Relaxed structures from a DFT study of CHNH adsorbed on Al-terminated γ-TiAl(110)

They can include metastable forms and reference structures, such as a clean host or a free molecule. Learned potentials proposed many of the starting structures, and made any amorphous part.

A slab (Al48CH2NTi36), relaxed in rev-vdW-DF2 with the first 48 atoms held:
88
Lattice="12.1905 0 0 -4.0635 11.2331 0 0 0 22.5" pbc="T T F"
Al 0 1.404 6
Al 4.064 1.404 6
Al 8.127 1.404 6
Al 0 4.212 6
Al 4.064 4.212 6
Al 8.127 4.212 6
Al 0 7.021 6
Al 4.064 7.021 6
Al 8.127 7.021 6
Al 0 9.829 6
Al 4.064 9.829 6
Al 8.127 9.829 6
Ti 2.032 0 7.404
Ti 6.095 0 7.404
Ti 10.159 0 7.404
Ti 2.032 2.808 7.404
Ti 6.095 2.808 7.404
Ti 10.159 2.808 7.404
Ti -2.032 5.617 7.404
Ti 2.032 5.617 7.404
Ti 6.095 5.617 7.404
Ti -2.032 8.425 7.404
Ti 2.032 8.425 7.404
Ti 6.095 8.425 7.404
Al 0 1.404 8.808
Al 4.064 1.404 8.808
Al 8.127 1.404 8.808
Al 0 4.212 8.808
Al 4.064 4.212 8.808
Al 8.127 4.212 8.808
Al 0 7.021 8.808
Al 4.064 7.021 8.808
Al 8.127 7.021 8.808
Al 0 9.829 8.808
Al 4.064 9.829 8.808
Al 8.127 9.829 8.808
Ti 2.032 0 10.212
Ti 6.095 0 10.212
Ti 10.159 0 10.212
Ti 2.032 2.808 10.212
Ti 6.095 2.808 10.212
Ti 10.159 2.808 10.212
Ti -2.032 5.617 10.212
Ti 2.032 5.617 10.212
Ti 6.095 5.617 10.212
Ti -2.032 8.425 10.212
Ti 2.032 8.425 10.212
Ti 6.095 8.425 10.212
Al 0.002 1.387 11.617
Al 4.05 1.43 11.617
Al 8.134 1.395 11.642
Al 0.003 4.225 11.622
Al 4.057 4.226 11.626
Al 8.143 4.201 11.629
Al 0.002 7.019 11.631
Al -0.009 9.836 11.611
Al 4.068 9.827 11.638
Al 8.119 9.8 11.647
Al 4.062 7.036 11.682
Al 8.137 7.026 11.662
Ti 2.049 0.003 13
Ti 6.005 0.053 13.022
Ti 1.992 2.828 13.007
Ti 10.229 2.778 13.015
Ti 6.108 5.586 13.036
Ti -1.993 8.421 13.045
Ti 1.989 8.48 13.043
Ti 6.088 2.827 13.056
Ti -2.029 5.607 13.061
Ti 2.046 5.637 13.065
Ti 6.135 11.189 13.065
Ti 6.04 8.374 13.247
Al 8.135 1.407 14.333
Al 8.249 4.147 14.332
Al 0.01 4.218 14.347
Al 3.998 4.218 14.345
Al 3.947 9.942 14.303
Al 0.025 1.391 14.353
Al 4.018 1.448 14.35
Al 0.004 7.024 14.36
Al 8.233 9.837 14.355
Al -0.026 9.86 14.352
Al 8.362 7.032 14.546
Al 3.669 7.115 14.623
C 6.375 6.837 14.796
H 6.059 5.734 14.971
N 5.372 7.688 15.3
H 5.619 8.301 16.081

A slab (Al48CH2NTi36), relaxed in rev-vdW-DF2 with the first 48 atoms held:
88
Lattice="12.1905 0 0 -4.0635 11.2331 0 0 0 22.5" pbc="T T F"
Al 0 1.404 6
Al 4.064 1.404 6
Al 8.127 1.404 6
Al 0 4.212 6
Al 4.064 4.212 6
Al 8.127 4.212 6
Al 0 7.021 6
Al 4.064 7.021 6
Al 8.127 7.021 6
Al 0 9.829 6
Al 4.064 9.829 6
Al 8.127 9.829 6
Ti 2.032 0 7.404
Ti 6.095 0 7.404
Ti 10.159 0 7.404
Ti 2.032 2.808 7.404
Ti 6.095 2.808 7.404
Ti 10.159 2.808 7.404
Ti -2.032 5.617 7.404
Ti 2.032 5.617 7.404
Ti 6.095 5.617 7.404
Ti -2.032 8.425 7.404
Ti 2.032 8.425 7.404
Ti 6.095 8.425 7.404
Al 0 1.404 8.808
Al 4.064 1.404 8.808
Al 8.127 1.404 8.808
Al 0 4.212 8.808
Al 4.064 4.212 8.808
Al 8.127 4.212 8.808
Al 0 7.021 8.808
Al 4.064 7.021 8.808
Al 8.127 7.021 8.808
Al 0 9.829 8.808
Al 4.064 9.829 8.808
Al 8.127 9.829 8.808
Ti 2.032 0 10.212
Ti 6.095 0 10.212
Ti 10.159 0 10.212
Ti 2.032 2.808 10.212
Ti 6.095 2.808 10.212
Ti 10.159 2.808 10.212
Ti -2.032 5.617 10.212
Ti 2.032 5.617 10.212
Ti 6.095 5.617 10.212
Ti -2.032 8.425 10.212
Ti 2.032 8.425 10.212
Ti 6.095 8.425 10.212
Al -0.001 1.384 11.638
Al 4.062 1.395 11.638
Al 8.114 1.413 11.626
Al 0.009 4.192 11.628
Al 4.071 4.205 11.63
Al 8.126 4.241 11.636
Al 0.013 7.017 11.624
Al 4.053 7.008 11.614
Al 8.149 7.05 11.63
Al 0.008 9.828 11.635
Al 4.048 9.842 11.618
Al 8.116 9.808 11.66
Ti 6.106 2.829 13.037
Ti 10.119 2.819 13.024
Ti -1.985 5.617 13.015
Ti 2.047 5.58 13.013
Ti 2.045 8.414 13.021
Ti 5.993 8.425 12.998
Ti 6.096 0.004 13.061
Ti 10.122 0.017 13.05
Ti 2.055 2.769 13.052
Ti 6.073 5.651 13.067
Ti -2.067 11.17 13.085
Ti -1.927 8.425 13.152
Al -0.05 1.456 14.349
Al 0.01 4.188 14.342
Al 8.149 7.044 14.286
Al 4.102 1.399 14.351
Al 8.109 1.423 14.358
Al 4.058 4.204 14.358
Al 8.156 4.241 14.358
Al 0.095 6.954 14.357
Al 4.034 7.014 14.356
Al 0.136 9.776 14.412
Al 4.045 9.832 14.361
Al 7.846 9.966 14.49
C -2.135 9.789 14.838
N -3.063 8.673 15.204
H -1.867 10.344 15.75
H -2.836 8.288 16.129

A slab (Al48CH2NTi36), relaxed in rev-vdW-DF2 with the first 48 atoms held:
88
Lattice="12.1905 0 0 -4.0635 11.2331 0 0 0 22.5" pbc="T T F"
Al 0 1.404 6
Al 4.064 1.404 6
Al 8.127 1.404 6
Al 0 4.212 6
Al 4.064 4.212 6
Al 8.127 4.212 6
Al 0 7.021 6
Al 4.064 7.021 6
Al 8.127 7.021 6
Al 0 9.829 6
Al 4.064 9.829 6
Al 8.127 9.829 6
Ti 2.032 0 7.404
Ti 6.095 0 7.404
Ti 10.159 0 7.404
Ti 2.032 2.808 7.404
Ti 6.095 2.808 7.404
Ti 10.159 2.808 7.404
Ti -2.032 5.617 7.404
Ti 2.032 5.617 7.404
Ti 6.095 5.617 7.404
Ti -2.032 8.425 7.404
Ti 2.032 8.425 7.404
Ti 6.095 8.425 7.404
Al 0 1.404 8.808
Al 4.064 1.404 8.808
Al 8.127 1.404 8.808
Al 0 4.212 8.808
Al 4.064 4.212 8.808
Al 8.127 4.212 8.808
Al 0 7.021 8.808
Al 4.064 7.021 8.808
Al 8.127 7.021 8.808
Al 0 9.829 8.808
Al 4.064 9.829 8.808
Al 8.127 9.829 8.808
Ti 2.032 0 10.212
Ti 6.095 0 10.212
Ti 10.159 0 10.212
Ti 2.032 2.808 10.212
Ti 6.095 2.808 10.212
Ti 10.159 2.808 10.212
Ti -2.032 5.617 10.212
Ti 2.032 5.617 10.212
Ti 6.095 5.617 10.212
Ti -2.032 8.425 10.212
Ti 2.032 8.425 10.212
Ti 6.095 8.425 10.212
Al 4.06 1.418 11.608
Al 8.11 1.397 11.633
Al 0.01 4.186 11.629
Al 4.066 4.235 11.624
Al 8.112 4.221 11.625
Al 0.013 6.991 11.611
Al 8.122 7.034 11.637
Al 4.08 7.054 11.648
Al 0.001 9.814 11.603
Al -0.002 1.384 11.678
Al 4.064 9.837 11.654
Al 8.147 9.841 11.678
Ti 6.012 0.002 12.995
Ti 10.09 2.793 13.026
Ti 6.061 2.85 12.999
Ti -2.007 5.558 13.011
Ti 2.045 5.603 13.028
Ti -1.969 8.362 13.006
Ti 1.99 8.411 13.024
Ti -1.949 11.221 13.035
Ti 2.073 2.808 13.059
Ti 6.086 5.687 13.054
Ti 10.125 0.023 13.183
Ti 6.113 8.548 13.166
Al 7.95 1.43 14.333
Al -0.001 4.165 14.348
Al 0.01 6.966 14.348
Al 8.21 6.975 14.342
Al 4.083 1.422 14.357
Al 4.076 4.246 14.357
Al 8.089 4.212 14.352
Al 4.04 7.064 14.366
Al 0.004 9.796 14.355
Al 3.898 9.867 14.365
Al 0.255 1.38 14.495
Al 8.544 9.674 14.554
N 10.916 0.5 15.204
C 6.772 10.298 15.166
H 10.231 0.972 15.804
H 6.191 9.853 15.983

A slab (Al48CH2NTi36), relaxed in rev-vdW-DF2 with the first 48 atoms held:
88
Lattice="12.1905 0 0 -4.0635 11.2331 0 0 0 22.5" pbc="T T F"
Al 0 1.404 6
Al 4.064 1.404 6
Al 8.127 1.404 6
Al 0 4.212 6
Al 4.064 4.212 6
Al 8.127 4.212 6
Al 0 7.021 6
Al 4.064 7.021 6
Al 8.127 7.021 6
Al 0 9.829 6
Al 4.064 9.829 6
Al 8.127 9.829 6
Ti 2.032 0 7.404
Ti 6.095 0 7.404
Ti 10.159 0 7.404
Ti 2.032 2.808 7.404
Ti 6.095 2.808 7.404
Ti 10.159 2.808 7.404
Ti -2.032 5.617 7.404
Ti 2.032 5.617 7.404
Ti 6.095 5.617 7.404
Ti -2.032 8.425 7.404
Ti 2.032 8.425 7.404
Ti 6.095 8.425 7.404
Al 0 1.404 8.808
Al 4.064 1.404 8.808
Al 8.127 1.404 8.808
Al 0 4.212 8.808
Al 4.064 4.212 8.808
Al 8.127 4.212 8.808
Al 0 7.021 8.808
Al 4.064 7.021 8.808
Al 8.127 7.021 8.808
Al 0 9.829 8.808
Al 4.064 9.829 8.808
Al 8.127 9.829 8.808
Ti 2.032 0 10.212
Ti 6.095 0 10.212
Ti 10.159 0 10.212
Ti 2.032 2.808 10.212
Ti 6.095 2.808 10.212
Ti 10.159 2.808 10.212
Ti -2.032 5.617 10.212
Ti 2.032 5.617 10.212
Ti 6.095 5.617 10.212
Ti -2.032 8.425 10.212
Ti 2.032 8.425 10.212
Ti 6.095 8.425 10.212
Al 4.063 1.418 11.603
Al -0.017 4.178 11.648
Al 4.051 4.242 11.611
Al 8.132 4.198 11.637
Al -0.002 6.996 11.624
Al 4.054 7.046 11.629
Al 8.142 7.01 11.625
Al 0.003 9.814 11.608
Al 8.144 9.835 11.633
Al 0 1.396 11.653
Al 8.107 1.391 11.678
Al 4.066 9.848 11.678
Ti 6.011 0.011 13.036
Ti 2.075 2.822 13.024
Ti 6.033 2.869 13.006
Ti 2.019 5.628 13.027
Ti 6.071 5.673 13.011
Ti -1.997 8.38 12.999
Ti 6.165 8.438 13.026
Ti -1.951 11.23 12.993
Ti 10.168 5.543 13.054
Ti 1.99 8.424 13.059
Ti 10.14 2.682 13.168
Ti 6.134 11.207 13.182
Al 4.054 4.266 14.348
Al 8.044 4.256 14.342
Al 4.064 7.066 14.348
Al 8.307 9.8 14.334
Al 0.167 1.366 14.365
Al 4.059 1.435 14.355
Al 0.023 4.166 14.365
Al -0.013 6.985 14.357
Al 8.166 7.018 14.352
Al -0.021 9.81 14.357
Al 3.807 9.852 14.495
Al 7.711 1.555 14.554
C 9.485 0.93 15.164
N 5.34 10.727 15.201
H 6.022 10.256 15.806
H 10.064 1.373 15.983

A slab (Al48CH2NTi36), relaxed in rev-vdW-DF2 with the first 48 atoms held:
88
Lattice="12.1905 0 0 -4.0635 11.2331 0 0 0 22.5" pbc="T T F"
Al 0 1.404 6
Al 4.064 1.404 6
Al 8.127 1.404 6
Al 0 4.212 6
Al 4.064 4.212 6
Al 8.127 4.212 6
Al 0 7.021 6
Al 4.064 7.021 6
Al 8.127 7.021 6
Al 0 9.829 6
Al 4.064 9.829 6
Al 8.127 9.829 6
Ti 2.032 0 7.404
Ti 6.095 0 7.404
Ti 10.159 0 7.404
Ti 2.032 2.808 7.404
Ti 6.095 2.808 7.404
Ti 10.159 2.808 7.404
Ti -2.032 5.617 7.404
Ti 2.032 5.617 7.404
Ti 6.095 5.617 7.404
Ti -2.032 8.425 7.404
Ti 2.032 8.425 7.404
Ti 6.095 8.425 7.404
Al 0 1.404 8.808
Al 4.064 1.404 8.808
Al 8.127 1.404 8.808
Al 0 4.212 8.808
Al 4.064 4.212 8.808
Al 8.127 4.212 8.808
Al 0 7.021 8.808
Al 4.064 7.021 8.808
Al 8.127 7.021 8.808
Al 0 9.829 8.808
Al 4.064 9.829 8.808
Al 8.127 9.829 8.808
Ti 2.032 0 10.212
Ti 6.095 0 10.212
Ti 10.159 0 10.212
Ti 2.032 2.808 10.212
Ti 6.095 2.808 10.212
Ti 10.159 2.808 10.212
Ti -2.032 5.617 10.212
Ti 2.032 5.617 10.212
Ti 6.095 5.617 10.212
Ti -2.032 8.425 10.212
Ti 2.032 8.425 10.212
Ti 6.095 8.425 10.212
Al -0.001 1.441 11.635
Al 4.076 1.39 11.631
Al 8.126 1.377 11.631
Al 0.017 4.244 11.64
Al 4.078 4.221 11.638
Al 8.116 4.174 11.594
Al 8.122 7.037 11.583
Al -0.003 9.803 11.642
Al 8.125 9.863 11.605
Al -0.029 7 11.675
Al 4.071 7.023 11.666
Al 4.053 9.802 11.652
Ti 10.016 5.604 12.94
Ti 2.003 0.048 13.006
Ti 10.168 0.013 13.038
Ti 2.094 2.836 13.03
Ti 6.113 2.759 13.016
Ti 6.177 5.599 12.983
Ti 6.191 8.449 13.008
Ti -2.098 8.459 13.017
Ti 10.13 2.826 13.058
Ti 2.034 11.159 13.07
Ti 2.114 5.611 13.23
Ti 1.959 8.316 13.152
Al 4.078 1.393 14.35
Al -0.044 4.248 14.307
Al 0.02 1.446 14.351
Al 8.118 1.369 14.359
Al 4.186 4.191 14.37
Al 8.112 4.19 14.353
Al 4.395 6.999 14.393
Al 8.135 7.023 14.358
Al 4.107 9.769 14.354
Al -0.106 9.875 14.361
Al 8.134 9.878 14.352
Al -0.561 7.164 14.642
N 1.624 6.974 14.8
C 0.844 5.843 15.263
H 2.091 7.453 15.58
H 1.127 5.513 16.273
